Relaxed structures: Lu3Re on amorphous HfO2

The learned potential PET-MAD made the oxide and the electrode by melting and quenching. DFT then relaxed the atoms toward forces of 0.1 eV/Å.

A periodic stack of oxide and electrode (Hf42Lu35O84Re12), relaxed in r2SCAN:
173
Lattice="10.5 0 0 0 10.5 0 0 0 24.9614" pbc="T T T"
O 4.391 3.665 0.285
Hf 6.705 2.999 0.637
O 8.738 3.6 0.595
Hf 5.908 10.4 0.718
Hf 6.16 7.005 0.844
O 1.953 8.586 0.755
O 4.669 8.727 0.85
O 7.486 8.961 0.939
O 10.471 5.485 1.098
O 2.362 0.667 1.25
O 4.368 6.235 1.418
Hf 0.162 3.485 1.468
Hf 0.491 9.996 1.546
O 8.048 6.515 1.579
O 5.391 1.677 1.671
O 2.296 3.177 1.775
Hf 1.337 6.878 1.761
O 10.202 8.094 1.788
O 0.112 1.605 2.176
O 6.186 4.15 2.331
Hf 3.993 4.482 2.289
O 6.145 10.001 2.824
O 7.752 2.149 2.896
O 6.117 7.535 2.897
Hf 8.307 8.238 2.864
O 9.148 10.083 2.86
Hf 4.374 8.799 3.044
O 2.171 5.475 3.066
Hf 2.393 1.509 3.178
O 9.857 3.881 3.423
O 2.394 7.967 3.463
O 1.241 10.265 3.467
O 3.899 0.174 3.593
Hf 5.907 1.285 3.654
Hf 7.733 4.066 3.679
O 3.918 2.842 3.76
Hf 9.488 1.252 3.953
O 4.607 5.407 4.06
O 7.914 6.029 4.163
O 10.088 7.777 4.391
O 1.058 2.077 4.667
Hf 2.943 6.42 4.836
Hf 6.02 6.703 4.929
O 4.488 8.013 4.904
O 7.559 8.433 4.909
O 7.63 0.83 4.988
Hf 1.074 9.051 5.033
O 6.445 3.767 5.183
Hf 0.415 3.938 5.239
O 5.175 1.574 5.53
O 10.075 10.436 5.604
Hf 4.355 3.612 5.711
O 2.313 4.582 5.69
Hf 8.951 6.86 5.798
O 1.853 7.469 6.226
Hf 8.099 9.864 6.341
O 2.354 10.153 6.324
O 9.951 5.269 6.37
O 4.424 5.761 6.435
O 7.078 6.487 6.628
Lu 6.996 2.237 6.807
Hf 4.208 0.465 6.915
Lu 0.973 1.31 7.049
O 6.222 10.263 7.071
O 9.171 8.295 7.16
Lu 2.583 5.228 7.915
Lu 5.867 5.447 8.097
Lu 9.415 4.237 8.285
Lu 2.167 8.614 8.315
Re 4.332 2.685 8.48
Lu 8.65 7.656 9.189
Lu 6.356 10.407 9.254
Lu 9.253 0.869 9.53
Re 1.319 0.434 9.793
Re 6.609 2.872 9.839
Lu 1.587 3.248 10.103
Re 7.443 5.161 10.262
Re 0.215 5.867 10.299
Re 4.257 4.265 10.396
Re 2.532 6.631 10.478
Lu 3.811 0.906 10.673
Lu 5.509 7.405 10.871
Lu 0.384 8.629 11.167
Re 7.709 9.452 11.605
Re 7.584 1.376 11.676
Lu 9.277 3.707 11.719
Lu 8.443 6.706 12.291
Lu 0.349 0.978 12.379
Re 3.823 5.664 12.415
Lu 6.215 3.979 12.733
Lu 1.084 5.692 13.051
Lu 2.95 8.514 13.139
Lu 3.058 3.041 13.284
Lu 5.648 0.055 13.499
Lu 9.057 9.187 14.178
Lu 5.916 7.294 14.508
Lu 8.36 1.895 14.583
Re 3.622 5.747 14.833
Lu 9.106 5.209 15.082
Lu 1.382 0.48 15.443
Re 4.015 9.205 15.564
Lu 6.179 4.454 16.14
Lu 1.152 7.537 16.163
Lu 4.148 1.796 16.25
Lu 1.679 4.234 16.32
Lu 6.487 10.067 16.791
Lu 3.956 6.665 17.443
Lu 8.456 2.838 17.902
Lu 9.729 9.97 17.875
O 10.308 7.658 17.996
O 7.783 8.642 17.954
O 7.213 4.733 18.087
Hf 8.49 6.672 18.06
Lu 3.224 9.719 18.07
O 3.65 1.445 18.45
Hf 1.567 1.989 18.563
O 1.876 4.057 18.709
O 5.517 10.001 18.831
O 10.113 1.63 19.065
Hf 1.109 6.169 19.072
Hf 5.48 1.466 19.439
O 9.63 5.572 19.534
O 6.942 6.836 19.609
O 3.18 6.022 19.798
O 5.015 3.512 19.926
Hf 6.992 8.993 19.869
O 9.076 9.805 19.952
Hf 6.64 4.805 20.078
O 8.084 3.307 20.216
O 2.827 9.669 20.207
O 2.24 2.17 20.579
Hf 3.058 4.035 20.556
O 1.044 7.649 20.612
Hf 8.84 1.279 20.654
O 6.869 0.573 20.869
Hf 3.246 7.817 20.968
O 5.305 8.231 21.086
Hf 9.553 4.578 21.333
O 1.157 4.81 21.257
Hf 10.168 8.809 21.436
O 4.614 1.18 21.513
O 0.5 0.162 21.698
Hf 2.77 0.461 21.704
O 5.341 5.445 21.656
O 7.804 5.484 21.749
O 8.032 8.389 21.661
O 9.819 2.679 21.984
Hf 6.571 7.118 22.288
O 2.707 6.632 22.619
O 8.608 0.484 22.676
Hf 6.197 0.983 22.841
O 3.223 3.908 22.751
O 3.09 9.12 22.756
O 10.031 5.326 23.247
O 6.227 3.012 23.344
Hf 1.557 5.074 23.314
O 10.082 8.421 23.327
Hf 0.006 1.368 23.356
O 2.012 1.151 23.457
Hf 5.037 4.629 23.492
O 6.383 9.588 23.588
O 5.104 6.84 23.867
O 7.726 7.232 24.034
Hf 8.42 9.314 24.028
O 4.598 0.907 24.273
Hf 3.254 7.847 24.298
O 0.938 3.14 24.471
O 6.679 5.045 24.818
O 9.969 0.114 24.875
O 7.264 1.156 24.854
Hf 8.747 5.605 24.895
Hf 3.029 2.034 24.952
O 2.159 6.14 24.956

A periodic stack of oxide and electrode (Hf42Lu35O84Re12), relaxed in r2SCAN:
173
Lattice="10.5 0 0 0 10.5 0 0 0 24.9468" pbc="T T T"
O 0.321 2.272 0.035
O 5.624 3.755 0.022
O 4.899 9.513 0.066
Hf 7.742 4.056 0.199
O 9.75 0.183 0.25
Hf 1.429 0.394 0.344
Hf 1.168 4.175 0.315
O 7.521 9.063 0.437
O 3.402 7.358 0.75
Hf 5 5.849 0.792
O 5.815 1.291 1.045
Hf 4.132 2.842 1.13
O 7.136 5.687 1.11
O 9.653 7.736 1.172
Hf 1.328 7.547 1.37
O 2.588 9.758 1.676
O 7.902 2.824 1.788
O 2.303 3.36 1.925
O 5.711 7.454 1.887
O 10.412 4 1.997
Hf 7.8 7.47 1.983
Hf 9.776 1.99 2.116
Hf 4.457 8.971 2.057
O 4.449 4.683 2.199
O 0.999 0.965 2.313
O 1.238 6.121 2.832
O 8.518 0.644 3.043
Hf 6.608 1.555 2.968
O 4.706 2.412 3.08
O 0.611 8.558 3.116
O 5.466 10.249 3.171
O 8.636 6.202 3.549
Hf 1.346 4.148 3.6
O 7.58 8.588 3.636
Hf 1.798 10.124 3.639
O 3.365 8.434 3.718
O 10.013 2.767 4.032
Hf 4.824 4.271 4.12
O 6.84 3.379 4.226
O 5.556 6.088 4.36
Hf 0.074 7.102 4.416
Hf 8.653 4.347 4.561
O 3.028 5.118 4.586
O 0.164 0.083 4.778
O 3.255 0.35 4.852
Hf 8.562 10.022 4.852
O 6.856 0.848 4.953
O 1.799 2.736 5.077
O 0.092 5.124 5.114
Hf 3.827 7.069 5.232
Hf 7.012 7.238 5.237
Hf 5.172 9.869 5.223
O 9.233 8.13 5.58
O 1.576 7.407 5.737
Hf 0.039 1.816 5.937
O 7.754 5.401 5.948
O 4.74 3.424 6.039
Hf 3.275 1.909 6.224
O 8.656 2.841 6.208
O 6.94 9.139 6.199
Hf 6.58 2.407 6.304
O 3.865 8.804 6.477
O 9.118 0.318 6.76
O 5.106 0.927 6.766
O 1.617 0.888 7.06
Lu 1.234 5.588 7.156
Lu 1.914 8.989 7.465
Lu 8.678 8.776 7.813
Lu 7.894 5.576 8.049
Lu 4.394 4.691 8.105
Lu 5.128 7.965 8.128
Lu 8.753 1.749 8.479
Lu 5.21 0.979 8.971
Lu 1.819 1.951 8.957
Re 2.685 6.728 9.345
Re 0.281 7.245 9.396
Lu 6.702 3.551 9.977
Lu 10.283 4.529 10.191
Re 6.059 6.224 10.251
Re 8.49 6.838 10.468
Lu 3.268 9.256 10.539
Lu 10.256 9.704 10.69
Lu 6.906 9.228 10.978
Lu 3.441 4.558 11.495
Lu 8.797 1.907 11.964
Lu 1.712 1.436 12.087
Lu 1.28 7.178 12.089
Lu 5.197 1.669 12.476
Lu 4.784 7.194 12.54
Lu 7.148 5 12.718
Lu 8.675 7.729 13.502
Re 0.147 10.142 13.539
Re 5.617 9.667 13.563
Lu 0.372 4.559 13.653
Lu 2.893 9.184 14.157
Lu 7.924 0.208 14.417
Re 2.83 5.965 14.409
Re 10.468 1.884 14.533
Lu 3.051 2.97 14.543
Re 8.532 3.306 14.605
Re 6.081 3.06 14.919
Re 5.122 5.364 14.867
Re 6.195 7.779 15.02
Lu 0.746 7.155 16.016
Lu 5.135 0.428 16.166
Lu 0.649 10.463 16.333
Lu 7.724 5.492 16.436
Lu 8.193 1.914 17.003
Lu 4.062 7.396 17.002
Lu 0.44 3.696 17.08
Lu 8.011 8.685 17.126
Lu 4.36 3.685 17.329
O 1.979 7.516 17.917
O 4.408 1.441 18.073
O 2.346 3.18 18.189
O 1.331 0.212 18.396
O 3.821 5.588 18.375
Hf 1.815 5.735 18.91
O 5.704 3.72 18.994
Hf 2.662 1.443 19.127
O 8.104 1.996 19.102
O 9.001 8.699 19.092
Hf 0.704 8.814 19.064
O 0.101 3.836 19.312
Hf 6.036 1.608 19.411
O 4.951 7.798 19.383
Hf 5.58 5.753 19.455
Hf 8.869 6.56 19.655
O 0.405 6.92 19.856
Hf 8.428 3.604 20.281
O 6.537 10.226 20.281
O 2.464 9.032 20.385
O 4.188 0.815 20.543
O 7.314 5.417 20.61
Hf 4.619 9.216 20.686
O 2.322 4.965 20.796
Hf 8.375 9.581 20.864
O 10.451 9.787 20.858
O 2.007 2.012 21.009
O 6.752 2.632 21.127
Hf 0.802 3.626 21.148
O 7.917 7.735 21.194
O 9.676 5.132 21.377
O 4.948 5.661 21.4
O 9.611 2.478 21.723
Hf 1.377 9.083 22.163
O 5.508 8.348 22.301
Hf 6.731 6.465 22.395
O 4.032 3.242 22.507
Hf 3.24 1.337 22.582
Hf 3.27 5.235 22.621
O 2.585 7.21 22.722
O 3.342 9.766 22.658
O 10.357 7.901 22.769
Hf 5.993 2.958 22.875
O 8.479 10.217 22.922
O 1.275 4.405 23.05
O 1.115 0.543 23.088
O 5.325 1.022 23.132
O 7.152 4.598 23.152
Hf 10.07 5.92 23.201
Hf 9.592 1.481 23.452
O 8.301 6.91 23.716
O 5.061 6.388 23.778
Hf 4.038 8.182 23.771
O 7.675 2.051 24.043
O 9.536 4.355 24.383
Hf 9.342 8.778 24.422
Hf 6.513 0.176 24.549
O 3.037 1.597 24.704
O 1.12 8.951 24.664
O 3.216 4.632 24.77
O 0.83 6.161 24.928

A periodic stack of oxide and electrode (Hf42Lu35O84Re12), relaxed in r2SCAN:
173
Lattice="10.5 0 0 0 10.5 0 0 0 25.3561" pbc="T T T"
Hf 6.075 1.234 0.018
Hf 0.822 0.737 0.135
Hf 8.543 3.803 0.093
Hf 8.82 8.876 0.216
Hf 5.896 6.06 0.326
Hf 3.653 8.605 0.337
O 10.443 7.777 0.717
O 1.708 4.548 0.899
O 2.422 10.191 0.898
O 10.082 2.262 1.015
O 7.47 10.25 1.03
O 7.461 2.387 1.129
O 7.474 7.604 1.117
O 4.981 10.133 1.112
O 4.681 2.321 1.234
O 4.263 5.11 1.256
O 9.664 4.897 1.391
O 2.317 7.38 1.548
O 6.937 4.887 1.67
O 4.848 7.514 1.735
O 10.163 10.126 1.668
Hf 8.685 1.046 2.263
Hf 6.356 8.833 2.343
Hf 0.739 3.591 2.438
Hf 3.685 0.696 2.48
O 1.856 1.753 2.537
Hf 6.05 3.328 2.813
Hf 0.713 8.382 2.768
Hf 8.472 5.642 2.998
Hf 3.388 6.232 2.953
O 6.918 1.526 3.248
O 9.551 7.369 3.201
O 2.446 4.438 3.418
O 9.916 1.982 3.573
O 7.776 9.756 3.572
O 2.455 9.899 3.62
O 5.043 9.909 3.693
O 4.52 2.099 3.803
O 7.723 3.904 3.828
O 6.955 7.213 3.756
O 10.203 4.593 3.868
O 1.658 7.026 3.996
O 5.1 4.782 4.058
Hf 0.973 0.773 4.421
O 4.236 7.363 4.373
O 10.398 9.535 4.363
Hf 6.475 0.416 4.893
Hf 8.581 8.206 4.867
Hf 3.552 3.499 4.962
Hf 9.182 3.384 5.242
O 1.97 2.38 5.277
Hf 3.612 9.137 5.419
Hf 5.824 6.437 5.476
O 7.381 2.027 5.79
Hf 1.328 6.116 5.922
O 10.146 1.624 6.011
O 3.095 5.166 6.108
O 10.063 7.46 6.092
O 7.737 9.779 6.117
O 1.969 10.378 6.127
O 4.99 10.457 6.282
O 4.571 2.841 6.651
O 4.922 7.86 6.674
Hf 6.61 3.401 7.155
O 5.851 5.293 7.239
Lu 0.754 8.894 7.229
Lu 8.604 0.887 7.342
Lu 9.009 5.955 7.326
Lu 1.353 1.783 7.366
Lu 6.593 8.782 7.723
Lu 3.792 4.398 8.108
Lu 4.661 0.968 8.291
Lu 3.442 7.54 8.316
Re 0.894 6.129 9.032
Re 10.328 0.022 9.546
Lu 9.439 3.124 9.488
Re 6.729 2.4 9.579
Re 1.603 3.687 9.566
Lu 6.637 5.353 9.756
Re 7.891 0.24 9.921
Re 1.023 8.35 10.102
Re 3.05 9.732 10.114
Re 1.814 1.346 10.256
Lu 8.694 8.043 10.402
Lu 2.737 5.852 11.028
Lu 5.457 8.348 10.953
Lu 4.28 2.708 11.075
Re 9.933 5.494 11.143
Lu 7.798 3.314 12.343
Lu 10.275 10.453 12.306
Lu 1.071 3.231 12.434
Re 7.927 6.062 12.43
Re 2.789 8.231 12.401
Lu 6.752 0.304 12.457
Re 0.484 7.267 12.496
Lu 5.267 5.466 12.63
Lu 3.14 0.382 12.986
Lu 8.541 8.23 14.046
Lu 9.861 5.159 14.445
Lu 5.031 8.431 14.389
Lu 2.834 5.851 14.466
Lu 5.22 2.355 14.591
Lu 1.317 8.854 14.946
Lu 8.885 1.151 15.043
Lu 6.746 5.389 15.192
Lu 1.738 1.898 15.778
Lu 3.878 10.251 17.05
Lu 1.183 5.588 17.302
Lu 4.748 6.843 17.403
Lu 8.49 7.243 17.44
Lu 4.625 3.514 17.587
Lu 8.019 3.681 17.673
Hf 0.854 9.243 18.217
O 0.046 7.165 18.404
O 2.732 8.986 18.74
O 6.295 2.765 18.755
O 7.209 7.601 19.108
O 4.435 0.464 19.152
O 9.143 2.604 19.205
O 0.978 0.654 19.341
O 7.666 0.263 19.428
O 3.426 3.235 19.39
O 1.598 5.333 19.394
O 9.646 9.302 19.392
O 8.239 5.069 19.451
O 4.604 6.958 19.676
Hf 2.75 1.456 19.906
Hf 3.523 5.167 19.923
Hf 9.589 0.809 20.018
Hf 6.1 1.312 20.068
Hf 4.223 8.954 20.107
Hf 6.529 5.968 20.259
Hf 0.28 6.546 20.355
Hf 7.898 8.889 20.493
Hf 8.801 3.704 20.864
O 5.971 9.76 21.046
O 5.098 4.72 21.193
O 1.477 7.755 21.235
O 9.146 7.295 21.255
O 2.961 10.347 21.32
O 7.298 2.327 21.517
O 10.437 4.758 21.48
O 4.713 1.911 21.596
O 9.913 2.08 21.678
O 8.796 10.303 21.741
O 2.084 2.412 21.787
O 6.731 7.423 21.794
O 7.501 4.883 21.984
O 4.131 8.118 22.014
Hf 5.765 3.433 22.658
Hf 2.355 8.766 22.679
Hf 0.894 3.584 22.902
Hf 8.421 6.489 23.026
Hf 5.822 8.866 23.049
Hf 3.175 1.155 23.054
Hf 8.543 1.246 23.118
O 1.511 10.422 23.609
O 6.693 0.162 23.72
O 2.188 4.793 23.826
O 9.683 3.123 23.902
O 10.199 6.082 23.872
O 7.983 8.26 23.859
O 4.038 9.874 23.852
O 4.579 2.247 24.084
O 7.168 2.631 24.092
O 5.068 4.712 24.23
O 2.333 7.643 24.354
O 2 2.252 24.547
O 9.517 0.189 24.551
O 7.611 5.439 24.606
O 5.247 7.691 24.591
Hf 3.488 3.815 25.228
Hf 1.095 6.268 25.259
